Relaxed surfaces of CaY2Te4 (Pnma)

Miller indices refer to the conventional cell with roughly a = 15.4 Å, b = 8.9 Å, c = 7.5 Å. A slab's termination, or an adsorbate's site, needn't be the most stable one. Unless it was free, the lattice is the bulk crystal's, which may come from another functional.

A (010) slab (8 Ca, 32 Te and 16 Y atoms), relaxed in r2SCAN+rVV10 with the first 34 atoms held:
56
Lattice="7.6682 0 0 0 15.3012 0 0 0 32.9865" pbc="T T F"
Ca 0 0 12.088
Te 6.01 2.747 12.056
Te 2.176 4.904 12.12
Ca 3.834 7.651 12.088
Te 5.492 10.397 12.056
Te 1.658 12.554 12.12
Te 1.559 1.392 14.29
Y 4.451 1.608 14.29
Y 0.117 4.084 14.29
Te 5.959 6.55 14.29
Te 2.275 9.043 14.29
Y 7.051 9.258 14.29
Y 3.717 11.734 14.29
Te 5.543 14.201 14.29
Ca 0 0 16.493
Te 6.01 2.747 16.525
Te 2.176 4.904 16.461
Ca 3.834 7.651 16.493
Te 5.492 10.397 16.525
Te 1.658 12.554 16.461
Te 2.125 1.1 18.696
Y 3.951 3.567 18.696
Y 0.617 6.043 18.696
Te 5.393 6.258 18.696
Te 1.709 8.751 18.696
Y 7.551 11.217 18.696
Y 3.217 13.693 18.696
Te 6.109 13.909 18.696
Ca 0 0 20.899
Te 6.01 2.747 20.867
Te 2.176 4.904 20.931
Ca 3.834 7.651 20.899
Te 5.492 10.397 20.867
Te 1.658 12.554 20.931
Te 1.219 4.797 8.072
Te 2.483 10.998 8.209
Ca 2.353 7.8 8.299
Te 4.832 6.313 9.339
Te 6.427 13.748 9.481
Y 3.352 3.6 9.815
Y 3.581 13.253 9.897
Te 2.583 0.759 10.078
Y 0.113 11.161 10.07
Y 7.393 5.456 10.506
Te 0.753 8.256 10.786
Te 4.587 14.696 22.2
Y 3.559 2.195 22.48
Te 6.417 6.892 22.909
Y 3.948 11.791 22.917
Y 7.415 9.699 23.089
Y 7.186 4.05 23.171
Te 2.593 9.204 23.505
Te 0.998 1.338 23.647
Ca 6.187 15.151 24.687
Te 6.317 11.954 24.777
Te 5.053 2.854 24.914
